Relaxed structures: Cs2NaVI6

Shear strain was applied to Cs2NaVI6 between [1-100] and [0001]. The strain is the decrease of the right angle between them, in hundredths of a radian. Indices refer to the conventional cell of the ordered crystal (P-3m1). Only the atoms relaxed in the strained cells.

Cs2NaVI6 (P-3m1), spin-polarized, relaxed in PBEsol (VASP):
{"group": "P-3m1", "cell": {"a": 8.022, "c": 7.372}, "sites": [["Cs", "2d", "1/3", "2/3", 0.2911], ["I", "6i", 0.1632, 0.3264, 0.7139], ["Na", "1a", 0, 0, 0], ["V", "1b", 0, 0, 0.5]]}

Cs2NaVI6 (P-3m1), +1.5% shear strain between [1-100] and [0001], spin-polarized, relaxed in r2SCAN (VASP):
{"group": "C2/m", "cell": {"a": 14.25, "b": 8.227, "c": 7.368, "beta": 90.86}, "sites": [["Cs", "4i", 0.1653, 0.5, 0.2807], ["I", "4i", 0.1615, 0, 0.2862], ["I", "8j", 0.0813, 0.2427, 0.7198], ["Na", "2a", 0, 0, 0], ["V", "2c", 0, 0, 0.5]]}

Cs2NaVI6 (P-3m1), +1.5% shear strain between [1-100] and [0001], spin-polarized, relaxed in PBEsol (VASP):
{"group": "C2/m", "cell": {"a": 13.893, "b": 8.021, "c": 7.372, "beta": 90.86}, "sites": [["Cs", "4i", 0.1651, 0.5, 0.2909], ["I", "4i", 0.1628, 0, 0.2897], ["I", "8j", 0.0822, 0.2447, 0.7157], ["Na", "2a", 0, 0, 0], ["V", "2c", 0, 0, 0.5]]}

Cs2NaVI6 (P-3m1), +3% shear strain between [1-100] and [0001], spin-polarized, relaxed in r2SCAN (VASP):
{"group": "C2/m", "cell": {"a": 14.251, "b": 8.227, "c": 7.369, "beta": 91.72}, "sites": [["Cs", "4i", 0.1637, 0.5, 0.2805], ["I", "4i", 0.1611, 0, 0.2901], ["I", "8j", 0.0818, 0.2426, 0.7218], ["Na", "2a", 0, 0, 0], ["V", "2c", 0, 0, 0.5]]}

Cs2NaVI6 (P-3m1), +3% shear strain between [1-100] and [0001], spin-polarized, relaxed in PBEsol (VASP):
{"group": "C2/m", "cell": {"a": 13.895, "b": 8.021, "c": 7.373, "beta": 91.72}, "sites": [["Cs", "4i", 0.1634, 0.5, 0.2902], ["I", "4i", 0.1624, 0, 0.2933], ["I", "8j", 0.0828, 0.2446, 0.7175], ["Na", "2a", 0, 0, 0], ["V", "2c", 0, 0, 0.5]]}

Cs2NaVI6 (P-3m1), +4.5% shear strain between [1-100] and [0001], spin-polarized, relaxed in r2SCAN (VASP):
{"group": "C2/m", "cell": {"a": 14.253, "b": 8.227, "c": 7.37, "beta": 92.58}, "sites": [["Cs", "4i", 0.1623, 0.5, 0.2787], ["I", "4i", 0.1608, 0, 0.294], ["I", "8j", 0.0823, 0.2426, 0.7238], ["Na", "2a", 0, 0, 0], ["V", "2c", 0, 0, 0.5]]}

Cs2NaVI6 (P-3m1), +4.5% shear strain between [1-100] and [0001], spin-polarized, relaxed in PBEsol (VASP):
{"group": "C2/m", "cell": {"a": 13.897, "b": 8.021, "c": 7.374, "beta": 92.58}, "sites": [["Cs", "4i", 0.1618, 0.5, 0.289], ["I", "4i", 0.162, 0, 0.2968], ["I", "8j", 0.0834, 0.2444, 0.7194], ["Na", "2a", 0, 0, 0], ["V", "2c", 0, 0, 0.5]]}
